Relaxed surfaces of Li5Cu3Te8Cs8 (P-6m2)

Miller indices refer to the conventional cell with roughly a = 9.2 Å, c = 11.1 Å. A slab's termination, or an adsorbate's site, needn't be the most stable one. Unless it was free, the lattice is the bulk crystal's, which may come from another functional.

A (10-10) slab (16 Cs, 6 Cu, 10 Li and 16 Te atoms), relaxed in r2SCAN+rVV10 with the first 24 atoms held:
48
Lattice="9.1682 0 0 0 10.9977 0 0 0 33.5838" pbc="T T F"
Te 4.584 0 13.434
Te 0 0 13.483
Li 0 5.499 13.483
Li 4.584 5.499 13.482
Cs 2.276 2.744 14.798
Cs 6.892 2.744 14.798
Cs 2.276 8.254 14.798
Cs 6.892 8.254 14.798
Cu 0 0 16.136
Li 4.584 0 16.13
Te 0 5.499 16.126
Te 4.584 5.499 16.13
Te 2.25 0 17.478
Te 6.919 0 17.478
Li 2.291 5.499 17.454
Li 6.877 5.499 17.454
Cs 0 2.746 18.777
Cs 4.584 2.744 18.795
Cs 0 8.252 18.777
Cs 4.584 8.254 18.795
Cu 2.287 0 20.097
Cu 6.881 0 20.097
Te 2.295 5.499 20.102
Te 6.873 5.499 20.102
Li 0 0 8.254
Cu 4.584 0 9.061
Te 2.228 0 9.588
Te 6.94 0 9.588
Cs 0 2.886 10.742
Cs 4.584 2.932 10.662
Cs 0 8.111 10.742
Cs 4.584 8.066 10.662
Te 2.289 5.499 12.076
Te 6.879 5.499 12.076
Cu 2.286 0 12.208
Cu 6.882 0 12.208
Te 0 0 21.39
Te 4.584 0 21.362
Li 0 5.499 21.508
Li 4.584 5.499 21.517
Cs 2.292 2.625 22.858
Cs 6.876 2.625 22.858
Cs 2.292 8.373 22.858
Cs 6.876 8.373 22.858
Te 0 5.499 24.298
Te 4.584 5.499 24.306
Li 2.29 5.499 25.428
Li 6.878 5.499 25.428

A (11-20) slab (24 Cs, 9 Cu, 15 Li and 24 Te atoms), relaxed in r2SCAN+rVV10:
72
Lattice="10.9977 0 0 0 15.8798 0 0 0 30.1348" pbc="T T F"
Te 5.499 11.948 7.815
Cs 2.776 14.547 7.751
Cs 8.222 14.547 7.751
Te 0 1.16 8.094
Li 5.499 9.4 8.06
Cu 0 3.446 8.889
Cs 2.83 2.571 10.243
Cs 8.168 2.571 10.243
Te 5.499 7.949 10.234
Cs 2.728 10.693 10.218
Cs 8.27 10.693 10.218
Li 5.499 13.191 10.22
Te 5.499 15.863 10.189
Cu 0 0.054 10.421
Te 0 5.249 10.527
Te 0 13.324 10.458
Li 5.499 5.462 10.649
Li 0 7.793 10.747
Li 5.499 1.177 12.626
Te 5.499 11.892 12.644
Te 0 1.427 12.667
Te 5.499 3.896 12.703
Li 5.499 9.229 12.656
Cu 0 12.065 12.733
Cs 2.75 14.585 12.652
Cs 8.248 14.585 12.652
Cu 0 4 12.806
Cs 2.751 6.635 12.774
Cs 8.247 6.635 12.774
Te 0 9.411 12.814
Li 0 0.065 15.067
Cs 2.717 2.656 15.067
Cs 8.281 2.656 15.067
Li 5.499 5.246 15.067
Te 0 5.365 15.067
Te 5.499 7.929 15.067
Cu 0 8.007 15.067
Cs 2.762 10.672 15.067
Cs 8.236 10.672 15.067
Te 0 13.231 15.067
Li 5.499 13.189 15.067
Te 5.499 15.875 15.067
Cu 0 4 17.329
Te 0 9.411 17.321
Te 5.499 3.896 17.432
Cs 2.751 6.635 17.361
Cs 8.247 6.635 17.361
Cu 0 12.065 17.402
Li 5.499 1.177 17.509
Te 0 1.427 17.468
Li 5.499 9.229 17.479
Te 5.499 11.892 17.491
Cs 2.75 14.585 17.483
Cs 8.248 14.585 17.483
Li 0 7.793 19.388
Li 5.499 5.462 19.486
Te 0 5.249 19.608
Cu 0 0.054 19.714
Te 0 13.324 19.677
Cs 2.83 2.571 19.891
Cs 8.168 2.571 19.891
Te 5.499 7.949 19.901
Cs 2.728 10.693 19.917
Cs 8.27 10.693 19.917
Li 5.499 13.191 19.914
Te 5.499 15.863 19.946
Cu 0 3.446 21.246
Te 0 1.16 22.041
Li 5.499 9.4 22.075
Te 5.499 11.948 22.32
Cs 2.776 14.547 22.384
Cs 8.222 14.547 22.384

A (10-10) slab (16 Cs, 6 Cu, 10 Li and 16 Te atoms), relaxed in r2SCAN+rVV10 with the first 20 atoms held:
48
Lattice="9.1682 0 0 0 10.9977 0 0 0 32.2598" pbc="T T F"
Cs 2.276 2.744 13.45
Cs 6.892 2.744 13.45
Cs 2.276 8.254 13.45
Cs 6.892 8.254 13.45
Cu 0 0 14.788
Li 4.584 0 14.782
Te 0 5.499 14.779
Te 4.584 5.499 14.782
Te 2.25 0 16.13
Te 6.919 0 16.13
Li 2.291 5.499 16.106
Li 6.877 5.499 16.106
Cs 0 2.746 17.429
Cs 4.584 2.744 17.447
Cs 0 8.252 17.429
Cs 4.584 8.254 17.447
Cu 2.287 0 18.749
Cu 6.881 0 18.749
Te 2.295 5.499 18.754
Te 6.873 5.499 18.754
Te 2.19 0 8.126
Cs 4.495 2.78 9.103
Cs 4.495 8.218 9.103
Cs 9.126 2.777 9.159
Cs 9.126 8.22 9.159
Cu 2.241 0 10.611
Te 2.251 5.499 10.588
Te 6.832 5.499 10.6
Cu 6.898 0 11.522
Te 4.491 0 11.984
Li 4.548 5.499 12.009
Li 9.134 5.499 12.007
Te 0.106 0 12.155
Te 4.577 0 19.894
Te 0.006 0 20.063
Li 0.045 5.499 20.208
Li 4.548 5.499 20.198
Cs 6.859 2.895 21.543
Cs 6.859 8.102 21.543
Cs 2.405 2.592 21.809
Cs 2.405 8.406 21.809
Cu 5.197 0 22.25
Li 8.289 0 22.603
Te 0.046 5.499 22.978
Te 4.582 5.499 22.969
Li 2.318 5.499 24.225
Li 6.892 5.499 24.225
Te 6.374 0 24.322

A (11-22) slab (24 Cs, 9 Cu, 15 Li and 24 Te atoms), relaxed in r2SCAN+rVV10 with the first 24 atoms held:
72
Lattice="14.318 0 0 0 15.8798 0 0 0 25.2309" pbc="T T F"
Li 2.755 1.324 11.745
Te 9.942 1.348 11.711
Cs 13.492 2.647 11.741
Cs 6.34 2.665 11.747
Te 2.758 3.972 11.741
Cu 9.918 3.967 11.74
Li 2.757 9.264 11.743
Cs 6.338 10.587 11.746
Cs 13.49 10.605 11.74
Te 2.754 11.912 11.746
Cu 9.912 11.907 11.748
Te 9.888 9.288 11.776
Li 8.447 0 13.504
Li 1.288 5.292 13.504
Te 8.447 5.293 13.504
Cs 4.882 6.608 13.496
Cs 12.012 6.608 13.513
Te 1.288 7.94 13.504
Cu 8.447 7.946 13.504
Li 1.288 13.233 13.504
Te 8.447 13.184 13.504
Cs 4.862 14.547 13.52
Cs 12.033 14.547 13.488
Te 1.288 15.876 13.504
Cs 9.45 10.997 7.406
Cs 9.323 2.66 7.815
Cs 2.176 10.706 7.897
Cs 2.055 2.697 7.988
Te 5.852 3.96 8.004
Te 12.985 9.381 8.014
Te 5.923 11.907 7.994
Te 12.863 1.185 8.155
Li 5.339 1.494 8.245
Li 5.436 9.43 8.259
Cu 12.349 3.463 8.824
Cu 12.388 11.583 8.825
Li 4.244 5.198 9.763
Cs 0.617 6.58 9.796
Te 4.134 7.893 9.846
Li 11.334 8.103 9.751
Li 4.287 13.118 9.778
Cs 0.604 14.453 9.841
Cu 11.376 0.134 9.947
Cs 7.764 6.607 9.919
Cs 7.792 14.563 9.87
Te 4.146 15.808 9.878
Te 11.275 5.316 9.996
Te 11.244 13.361 10.046
Te 7.069 9.35 15.227
Te 7.042 1.504 15.326
Cu 6.948 4.141 15.303
Cs 3.418 10.575 15.303
Cu 7.013 11.969 15.265
Cs 3.413 2.573 15.439
Cs 10.555 2.679 15.376
Te 14.187 3.898 15.366
Cs 10.538 10.602 15.374
Te 14.22 11.847 15.383
Li 14.084 1.207 15.463
Li 14.09 9.153 15.482
Cu 5.991 15.47 16.433
Li 5.868 7.746 16.844
Te 5.416 5.237 17.04
Li 12.961 5.429 17.01
Te 5.527 13.143 17.015
Li 12.986 13.401 16.995
Cs 9.022 6.554 17.222
Te 12.47 7.904 17.238
Te 12.456 15.867 17.221
Cs 1.861 6.58 17.301
Cs 1.978 14.619 17.264
Cs 8.982 14.628 17.598

A (11-23) slab (32 Cs, 12 Cu, 20 Li and 32 Te atoms), relaxed in r2SCAN+rVV10 with the first 28 atoms held:
96
Lattice="15.8798 0 0 7.9399 17.6089 0 0 0 27.8516" pbc="T T F"
Cs 5.293 8.583 12.496
Cs 13.215 8.582 12.494
Cs 9.272 17.406 12.493
Cs 17.212 17.381 12.513
Te 2.647 3.288 13.214
Li 7.94 3.288 13.214
Te 10.635 3.288 13.214
Cu 15.874 3.288 13.214
Li 6.616 12.092 13.215
Te 11.908 12.091 13.216
Li 14.556 12.094 13.214
Te 19.848 12.095 13.213
Cs 9.272 6.804 13.916
Cs 17.212 6.78 13.936
Cs 13.233 15.603 13.933
Cs 21.155 15.604 13.935
Cu 3.973 1.494 14.649
Cu 11.913 1.503 14.643
Te 14.532 1.532 14.62
Te 7.943 10.303 14.646
Li 10.587 10.303 14.646
Te 15.88 10.303 14.646
Li 18.528 10.303 14.646
Te 6.592 1.465 14.672
Cs 5.275 5.002 15.357
Cs 13.233 5.003 15.359
Cs 9.272 13.801 15.376
Cs 17.212 13.826 15.356
Cs 9.016 14.286 7.876
Cs 13.291 5.025 8.087
Cs 8.268 4.124 8.549
Te 6.744 8.683 8.502
Te 15.868 0.209 8.723
Te 14.523 8.705 8.695
Li 17.949 16.545 8.848
Li 10.421 17.275 8.823
Te 7.972 0.476 8.946
Cu 4.64 7.743 9.277
Cu 12.345 7.903 9.383
Cs 13.366 12.202 9.418
Cs 21.004 12.071 9.519
Cs 17.385 3.48 9.575
Li 14.727 15.843 9.891
Te 11.947 15.609 10.032
Cu 6.962 6.874 10.14
Li 22.552 15.82 10.1
Li 15.844 6.903 10.181
Te 19.927 15.606 10.236
Te 10.577 6.529 10.337
Te 18.556 6.848 10.434
Cs 13.017 1.56 10.931
Cs 9.306 10.109 10.939
Cs 17.23 10.436 10.858
Cs 5.234 1.556 11.071
Te 7.937 13.765 11.464
Li 10.614 13.842 11.603
Te 15.824 13.905 11.601
Te 14.592 4.964 11.713
Li 18.487 13.888 11.656
Cu 11.996 4.948 11.769
Cu 3.906 5.063 11.822
Te 6.465 5.077 11.766
Cu 15.866 17.303 16.088
Te 18.506 17.364 16.116
Li 6.599 8.489 16.212
Li 14.553 8.559 16.232
Te 10.659 17.435 16.153
Li 7.939 17.456 16.185
Te 3.942 8.505 16.258
Te 11.864 8.584 16.398
Cs 17.144 3.33 16.705
Cs 9.265 3.156 16.911
Cs 13.336 12.093 16.917
Cs 21.247 12.086 16.989
Te 14.506 15.573 17.425
Cu 11.922 15.621 17.496
Cu 19.723 15.552 17.528
Te 7.992 6.667 17.605
Te 22.376 15.76 17.644
Li 10.642 6.516 17.792
Te 15.902 6.874 17.813
Li 18.626 6.663 17.985
Li 17.027 15.719 18.245
Cs 5.562 1.388 18.31
Cs 9.093 10.263 18.353
Cs 17.402 10.325 18.43
Cu 8.388 14.49 18.513
Li 14.495 5.028 18.936
Te 10.701 13.841 18.934
Li 5.892 5.931 18.984
Te 18.658 13.808 18.963
Te 3.784 4.452 19.092
Te 11.998 4.531 19.131
Cs 12.348 0.808 19.311
Cs 9.697 17.364 19.816
Cs 13.05 8.027 19.993

A (11-21) slab (24 Cs, 9 Cu, 15 Li and 24 Te atoms), relaxed in r2SCAN+rVV10 with the first 28 atoms held:
72
Lattice="14.318 0 0 5.512 13.2145 0 0 0 29.0846" pbc="T T F"
Cs 10.556 0.674 12.432
Cs 6.142 7.295 12.431
Cs 13.33 7.282 12.421
Cs 3.405 0.668 12.45
Te 4.017 4.297 13.53
Li 11.204 4.284 13.491
Te 9.736 6.488 13.491
Cu 16.895 6.484 13.496
Li 6.8 10.893 13.491
Te 13.959 10.922 13.452
Cu 12.495 13.094 13.487
Te 19.653 13.092 13.491
Cs 17.545 10.09 14.532
Cs 7.619 3.476 14.561
Cs 14.786 3.492 14.551
Cs 10.374 10.115 14.551
Te 5.512 0.493 15.607
Li 12.671 0.494 15.606
Cu 4.041 2.7 15.607
Te 11.201 2.696 15.61
Li 8.267 7.1 15.608
Te 15.454 7.059 15.607
Te 6.8 9.304 15.604
Li 13.959 9.302 15.607
Cs 4.686 6.303 16.663
Cs 11.852 6.297 16.681
Cs 7.459 12.911 16.652
Cs 14.589 12.924 16.663
Cs 5.112 1.839 7.809
Cs 15.064 8.346 7.922
Te 1.696 0.959 9.002
Te 5.445 5.353 8.989
Te 11.564 7.501 8.965
Te 15.451 11.77 9.171
Li 12.437 5.16 9.346
Li 8.062 11.818 9.382
Cu 8.419 0.276 9.937
Cs 9.082 4.499 9.881
Cu 3.947 7.009 9.917
Cs 4.714 11.044 9.961
Cs 16.142 4.43 10.192
Cs 11.808 10.954 10.181
Li 14.218 1.321 11.09
Li 9.816 7.921 11.084
Li 5.393 3.803 11.227
Te 12.68 3.552 11.316
Te 8.306 10.168 11.325
Cu 15.325 10.393 11.321
Te 6.896 1.483 11.399
Te 16.768 8.161 11.464
Te 2.553 3.416 17.721
Cu 15.435 5.595 17.739
Te 12.419 10.103 17.741
Te 8.338 5.424 17.765
Te 18.297 12.088 17.793
Cu 10.95 12.283 17.769
Li 9.774 3.164 17.981
Li 5.489 9.83 18.01
Cs 6.191 2.491 18.891
Cs 16.24 9.141 18.891
Cs 13.133 2.652 19.029
Cu 13.022 8.219 19.16
Cs 8.956 9.098 19.182
Li 2.752 1.495 19.465
Li 6.963 6.321 19.723
Li 16.869 12.945 19.741
Te 14.082 6.151 19.862
Te 9.659 12.652 19.931
Te 9.511 1.428 20.108
Te 5.208 8.102 20.143
Cs 3.046 5.355 21.213
Cs 12.929 11.741 21.213

A (20-21) slab (24 Cs, 9 Cu, 15 Li and 24 Te atoms), relaxed in r2SCAN+rVV10 with the first 28 atoms held:
72
Lattice="9.1682 0 0 4.5841 23.3845 0 0 0 27.5915" pbc="T T F"
Cs 2.276 10.682 11.924
Cs 6.892 10.682 11.924
Cs 4.584 22.373 11.933
Cs 9.168 22.365 11.95
Li 4.584 7.648 12.246
Cu 6.871 19.342 12.243
Cu 11.465 19.342 12.243
Cu 9.168 7.646 12.251
Te 4.584 18.908 13.444
Te 2.25 7.191 13.513
Te 6.919 7.191 13.513
Te 9.168 18.891 13.49
Cs 4.584 4.163 13.821
Cs 9.168 4.167 13.803
Cs 6.892 15.864 13.795
Cs 11.445 15.864 13.795
Te 2.295 1.128 14.114
Te 6.873 1.128 14.114
Te 4.584 12.821 14.113
Te 9.168 12.822 14.11
Li 4.584 0.679 15.357
Li 9.168 0.68 15.356
Li 6.877 12.371 15.358
Li 11.459 12.371 15.358
Cs 4.584 9.324 15.684
Cs 9.168 9.332 15.667
Cs 6.892 21.026 15.658
Cs 11.445 21.026 15.658
Cs 7.225 0.522 8.036
Cs 9.155 12.177 8.023
Li 9.074 20.695 8.576
Cu 2.285 8.792 8.994
Cu 6.918 8.799 8.985
Cu 4.549 20.349 9.254
Cs 2.35 5.228 9.541
Te 4.601 8.438 9.563
Cs 4.555 16.95 9.725
Te 11.359 20.228 9.735
Cs 6.92 5.336 9.798
Te 9.186 8.478 9.776
Te 6.888 20.102 9.768
Cs 9.178 17.054 9.938
Te 4.685 2.345 10.106
Te 6.905 14.114 10.209
Te 11.418 14.088 10.213
Te 9.209 2.492 10.287
Li 2.381 1.913 11.413
Li 4.583 13.595 11.404
Li 6.899 2.023 11.549
Li 9.158 13.709 11.547
Cu 9.17 17.997 15.947
Cu 2.267 6.328 15.98
Cu 6.903 6.299 15.969
Li 4.573 18.096 16.096
Te 4.582 5.904 17.124
Te 9.173 5.881 17.183
Te 11.365 17.528 17.215
Te 6.962 17.571 17.211
Cs 6.849 2.929 17.615
Cs 2.316 2.986 17.712
Cs 9.122 14.581 17.654
Cs 4.612 14.657 17.769
Te 2.302 11.589 18.03
Te 4.587 23.277 18.014
Te 9.174 23.045 18.145
Te 6.876 11.309 18.164
Li 4.521 11.098 19.114
Li 9.241 11.091 19.098
Li 6.82 22.813 19.087
Li 11.527 22.816 19.098
Cs 6.863 7.563 19.412
Cs 9.178 19.283 19.472

A (11-21) slab (24 Cs, 9 Cu, 15 Li and 24 Te atoms), relaxed in r2SCAN+rVV10 with the first 28 atoms held:
72
Lattice="14.318 0 0 5.512 13.2145 0 0 0 29.0926" pbc="T T F"
Cs 6.34 2.624 12.44
Cs 13.492 2.63 12.422
Cs 16.265 9.238 12.411
Cs 9.077 9.251 12.421
Te 16.895 12.878 13.442
Te 2.758 1.834 13.481
Cu 9.918 1.835 13.476
Li 14.139 6.24 13.481
Te 6.953 6.253 13.52
Cu 5.512 8.44 13.486
Te 12.671 8.444 13.481
Li 9.736 12.849 13.481
Cs 3.403 5.448 14.541
Cs 6.162 12.046 14.522
Cs 13.309 12.072 14.541
Cs 10.555 5.432 14.551
Li 1.288 2.45 15.596
Te 8.447 2.449 15.597
Cu 6.976 4.656 15.597
Te 14.137 4.652 15.6
Te 4.071 9.015 15.597
Li 11.203 9.056 15.598
Te 9.736 11.26 15.594
Li 16.895 11.258 15.597
Cs 4.882 1.652 16.642
Cs 12.012 1.666 16.652
Cs 7.621 8.259 16.653
Cs 14.787 8.253 16.671
Cs 10.514 10.319 7.72
Cs 14.892 3.493 7.834
Te 3.99 2.771 8.827
Te 13.83 9.332 8.767
Te 8.534 7.448 9.027
Te 12.999 0.546 9.209
Li 15.335 7.454 9.448
Li 5.51 0.882 9.478
Cs 4.884 6.31 9.702
Cu 6.929 9.012 9.939
Cs 14.924 12.73 9.862
Cu 11.406 2.211 9.972
Cs 11.944 6.228 9.997
Cs 7.616 12.819 10.116
Li 12.646 9.85 11.132
Li 2.768 3.281 11.165
Te 15.621 5.571 11.188
Li 8.329 5.716 11.153
Te 11.265 12.189 11.212
Cu 18.319 12.345 11.345
Te 9.807 3.365 11.404
Te 5.343 10.062 11.463
Te 5.563 5.39 17.646
Cu 4.028 7.502 17.695
Cu 8.314 0.96 17.754
Te 15.423 12.08 17.753
Te 1.314 0.78 17.881
Li 12.836 5.208 17.932
Te 11.24 7.38 17.863
Li 8.433 11.794 17.935
Cs 2.071 4.448 18.85
Cs 12.04 11.013 19.002
Cs 9.368 4.121 19.107
Cu 15.918 10.111 19.116
Cs 4.908 10.837 19.254
Li 5.967 3.698 19.532
Li 13.996 1.758 19.642
Li 9.587 8.288 19.631
Te 16.891 7.971 19.788
Te 6.866 1.33 19.855
Te 12.893 3.923 20.293
Te 8.45 10.432 20.271
Cs 13.456 7.381 21.227
Cs 3.471 0.597 21.316

A (20-21) slab (24 Cs, 9 Cu, 15 Li and 24 Te atoms), relaxed in r2SCAN+rVV10 with the first 28 atoms held:
72
Lattice="9.1682 0 0 4.5841 23.3845 0 0 0 27.6079" pbc="T T F"
Cs 2.276 10.682 11.924
Cs 6.892 10.682 11.924
Cs 4.584 22.373 11.933
Cs 9.168 22.365 11.95
Li 4.584 7.648 12.246
Cu 6.871 19.342 12.243
Cu 11.465 19.342 12.243
Cu 9.168 7.646 12.251
Te 4.584 18.908 13.444
Te 2.25 7.191 13.513
Te 6.919 7.191 13.513
Te 9.168 18.891 13.49
Cs 4.584 4.163 13.821
Cs 9.168 4.167 13.803
Cs 6.892 15.864 13.795
Cs 11.445 15.864 13.795
Te 2.295 1.128 14.114
Te 6.873 1.128 14.114
Te 4.584 12.821 14.113
Te 9.168 12.822 14.11
Li 4.584 0.679 15.357
Li 9.168 0.68 15.356
Li 6.877 12.371 15.358
Li 11.459 12.371 15.358
Cs 4.584 9.324 15.684
Cs 9.168 9.332 15.667
Cs 6.892 21.026 15.658
Cs 11.445 21.026 15.658
Cs 7.248 0.525 8.035
Cs 4.585 12.272 7.97
Li 9.08 20.718 8.586
Cu 2.265 8.785 8.988
Cu 6.952 8.794 8.979
Cu 4.554 20.369 9.243
Cs 2.386 5.232 9.556
Te 4.608 8.618 9.557
Te 11.364 20.233 9.736
Cs 6.859 5.335 9.799
Te 9.192 8.337 9.77
Cs 9.172 16.997 9.849
Te 6.894 20.114 9.77
Cs 4.545 17.037 9.855
Te 4.679 2.31 10.1
Te 6.838 14.128 10.216
Te 11.477 14.097 10.217
Te 9.202 2.527 10.283
Li 2.366 1.912 11.41
Li 9.155 13.594 11.406
Li 6.902 2.022 11.547
Li 4.579 13.712 11.546
Cu 2.28 6.329 15.981
Cu 6.9 6.299 15.97
Li 4.578 17.973 15.972
Cu 9.173 18.032 15.984
Te 4.587 5.876 17.127
Te 9.178 5.913 17.182
Te 6.948 17.602 17.229
Te 11.388 17.564 17.232
Cs 6.928 2.928 17.621
Cs 2.261 2.987 17.721
Cs 4.625 14.593 17.678
Cs 9.136 14.662 17.751
Te 2.295 11.598 18.031
Te 9.168 23.335 18.029
Te 4.581 22.978 18.141
Te 6.865 11.316 18.163
Li 4.511 11.095 19.119
Li 9.23 11.1 19.088
Li 6.945 22.781 19.076
Li 11.389 22.785 19.087
Cs 6.851 7.564 19.412
Cs 4.573 19.229 19.495

A (11-22) slab (24 Cs, 9 Cu, 15 Li and 24 Te atoms), relaxed in r2SCAN+rVV10 with the first 36 atoms held:
72
Lattice="14.318 0 0 0 15.8798 0 0 0 26.9504" pbc="T T F"
Te 6.953 1.348 11.747
Li 14.139 1.324 11.714
Cs 3.403 2.647 11.717
Cs 10.555 2.665 11.711
Cu 6.976 3.967 11.719
Te 14.137 3.972 11.717
Te 7.007 9.288 11.682
Li 14.138 9.264 11.716
Cs 3.405 10.605 11.718
Cs 10.556 10.587 11.712
Cu 6.983 11.907 11.711
Te 14.141 11.912 11.712
Cu 5.512 0.006 13.475
Te 12.671 0 13.475
Te 5.512 5.244 13.475
Li 12.671 5.293 13.475
Cs 1.927 6.608 13.491
Cs 9.097 6.608 13.46
Li 5.512 7.94 13.475
Te 12.671 7.936 13.475
Te 5.512 13.233 13.475
Li 12.671 13.232 13.475
Cs 1.947 14.547 13.467
Cs 9.077 14.547 13.484
Te 4.071 1.348 15.203
Li 11.203 1.324 15.237
Cs 7.621 2.647 15.233
Cs 0.469 2.665 15.239
Cu 4.048 3.967 15.232
Te 11.205 3.972 15.233
Li 11.204 9.264 15.235
Cs 0.468 10.587 15.238
Cs 7.619 10.605 15.232
Cu 4.041 11.907 15.24
Te 11.201 11.912 15.238
Te 4.017 9.288 15.268
Cs 6.377 10.545 7.893
Cs 13.439 10.632 7.984
Te 2.886 11.889 7.982
Li 2.45 9.426 8.145
Te 9.903 9.074 8.18
Cu 9.462 11.382 8.75
Cs 4.743 14.668 9.617
Cs 11.922 6.434 9.7
Li 0.931 5.269 9.834
Te 1.324 7.804 9.759
Li 1.361 13.254 9.773
Cs 12.23 14.612 9.833
Te 1.348 0.056 9.943
Cs 5.076 6.497 9.853
Te 8.399 13.229 9.934
Li 8.038 15.796 9.908
Te 8.449 5.272 10.048
Cu 8.451 7.879 9.995
Te 2.575 5.272 16.902
Te 9.676 0.056 17.007
Cu 2.573 7.879 16.955
Te 2.625 13.229 17.016
Li 2.986 15.796 17.043
Li 10.093 5.269 17.117
Cs 5.948 6.497 17.098
Cs 13.112 14.612 17.117
Te 9.7 7.804 17.191
Li 9.663 13.254 17.177
Cs 13.42 6.434 17.251
Cs 6.281 14.668 17.334
Cu 1.562 11.382 18.201
Te 1.121 9.074 18.77
Li 8.574 9.426 18.805
Cs 11.903 10.632 18.967
Te 8.138 11.889 18.968
Cs 4.647 10.545 19.058

A (11-21) slab (24 Cs, 9 Cu, 15 Li and 24 Te atoms), relaxed in r2SCAN+rVV10 with the first 36 atoms held:
72
Lattice="14.318 0 0 5.512 13.2145 0 0 0 30.1148" pbc="T T F"
Cs 4.882 1.652 12.392
Cs 12.012 1.666 12.402
Cs 7.621 8.259 12.403
Cs 14.787 8.253 12.421
Te 5.512 5.293 13.423
Te 1.288 0.859 13.462
Cu 8.447 0.855 13.467
Li 12.671 5.263 13.462
Cu 4.048 7.464 13.458
Te 11.205 7.463 13.462
Li 8.269 11.869 13.462
Te 15.4 11.882 13.501
Cs 1.927 4.486 14.522
Cs 9.097 4.461 14.504
Cs 4.684 11.062 14.532
Cs 11.85 11.077 14.522
Te 7.007 1.43 15.578
Li 14.138 1.471 15.579
Li 5.512 3.673 15.578
Te 12.671 3.675 15.575
Li 9.736 8.079 15.577
Te 16.895 8.078 15.578
Te 8.266 10.281 15.581
Cu 15.424 10.285 15.578
Cs 10.556 0.674 16.634
Cs 6.142 7.295 16.634
Cs 13.33 7.282 16.623
Cs 3.405 0.668 16.652
Te 4.017 4.297 17.733
Li 11.204 4.284 17.694
Te 9.736 6.488 17.694
Cu 16.895 6.484 17.698
Li 6.8 10.893 17.694
Te 13.959 10.922 17.654
Cu 12.495 13.094 17.689
Te 19.653 13.092 17.694
Cs 6.566 2.823 7.94
Te 16.787 12.957 8.947
Te 3.073 1.981 8.969
Te 7.256 6.199 9.235
Li 9.465 12.876 9.28
Cs 10.839 4.83 9.619
Cs 3.143 5.578 9.715
Cs 6.067 12.102 9.675
Cu 9.776 1.352 9.908
Cu 5.592 7.816 9.968
Cs 13.365 11.894 10.221
Li 1.319 2.466 11.094
Li 16.864 11.354 11.147
Te 9.785 11.193 11.172
Cu 6.914 4.792 11.324
Te 14.159 4.753 11.272
Te 8.278 2.495 11.45
Li 10.732 8.826 11.35
Te 4.024 9.045 11.387
Cs 7.722 3.432 18.83
Cs 10.417 10.084 18.836
Cs 17.595 10.123 18.814
Cs 14.576 3.509 19.043
Cu 4.54 2.431 19.219
Li 14.384 9.216 19.609
Te 11.035 2.657 19.848
Te 15.582 6.975 19.818
Li 8.563 7.235 19.837
Te 5.619 0.355 19.87
Li 12.551 0.47 19.978
Te 6.807 9.105 20.092
Cs 4.455 6.004 21.085
Cs 7.31 12.937 21.094
Cs 9.14 0.106 21.678
Li 5.232 10.046 21.962
Te 18.055 12.056 22.121

A (0001) slab (8 Cs, 3 Cu, 5 Li and 8 Te atoms), relaxed in r2SCAN+rVV10 with the first 4 atoms held:
24
Lattice="9.1682 0 0 -4.5841 7.9399 0 0 0 27.3795" pbc="T T F"
Cs 2.308 1.332 13.7
Cs 6.86 1.332 13.7
Cs 0 5.293 13.698
Cs 4.584 5.275 13.7
Cs 2.501 1.176 8.313
Cs 4.816 5.186 8.313
Li -0.066 2.684 10.572
Te 2.307 3.961 10.62
Li 2.227 6.654 10.572
Te -4.57 7.932 10.687
Li 4.626 2.623 10.918
Te 4.577 0.006 11.012
Te 6.867 3.973 11.012
Li -2.248 6.591 10.957
Te -2.22 6.575 16.425
Cu 4.565 0.028 16.483
Te 4.532 2.677 16.456
Cu 6.842 3.973 16.483
Te -0.011 2.7 16.622
Cu 2.27 3.983 16.586
Te 2.241 6.6 16.622
Li -4.503 7.893 16.765
Cs 6.669 1.443 19.012
Cs -0.095 5.348 19.043

A (10-10) slab (24 Cs, 9 Cu, 15 Li and 24 Te atoms), relaxed in r2SCAN+rVV10 with the first 32 atoms held:
72
Lattice="9.1682 0 0 0 10.9977 0 0 0 41.5237" pbc="T T F"
Cu 0 0 16.136
Li 4.584 0 16.13
Te 0 5.499 16.126
Te 4.584 5.499 16.13
Te 2.25 0 17.478
Te 6.919 0 17.478
Li 2.291 5.499 17.454
Li 6.877 5.499 17.454
Cs 0 2.746 18.777
Cs 4.584 2.744 18.795
Cs 0 8.252 18.777
Cs 4.584 8.254 18.795
Cu 2.287 0 20.097
Cu 6.881 0 20.097
Te 2.295 5.499 20.102
Te 6.873 5.499 20.102
Te 0 0 21.374
Te 4.584 0 21.423
Li 0 5.499 21.422
Li 4.584 5.499 21.423
Cs 2.308 2.744 22.737
Cs 6.86 2.744 22.737
Cs 2.308 8.254 22.737
Cs 6.86 8.254 22.737
Li 0 0 24.07
Cu 4.584 0 24.076
Te 0 5.499 24.07
Te 4.584 5.499 24.066
Te 2.334 0 25.418
Te 6.834 0 25.418
Li 2.293 5.499 25.394
Li 6.875 5.499 25.394
Li 0 0 8.148
Cu 4.584 0 8.98
Te 2.222 0 9.49
Te 6.946 0 9.49
Cs 4.584 2.943 10.564
Cs 4.584 8.054 10.564
Cs 0 2.878 10.676
Cs 0 8.119 10.676
Te 2.289 5.499 12.017
Te 6.879 5.499 12.017
Cu 2.267 0 12.109
Cu 6.901 0 12.109
Te 4.584 0 13.28
Te 0 0 13.422
Li 0 5.499 13.428
Li 4.584 5.499 13.424
Cs 2.277 2.75 14.729
Cs 6.891 2.75 14.729
Cs 2.277 8.248 14.729
Cs 6.891 8.248 14.729
Cs 4.584 2.737 26.77
Cs 0 2.754 26.788
Cs 0 8.243 26.788
Cs 4.584 8.26 26.77
Cu 2.311 0 28.035
Cu 6.857 0 28.035
Te 2.29 5.499 28.235
Te 6.878 5.499 28.235
Te 0 0 29.31
Te 4.584 0 29.353
Li 0 5.499 29.626
Li 4.584 5.499 29.617
Cs 2.289 2.606 30.903
Cs 6.879 2.606 30.903
Cs 2.289 8.392 30.903
Cs 6.879 8.392 30.903
Te 0 5.499 32.391
Te 4.584 5.499 32.382
Li 2.294 5.499 33.501
Li 6.874 5.499 33.501
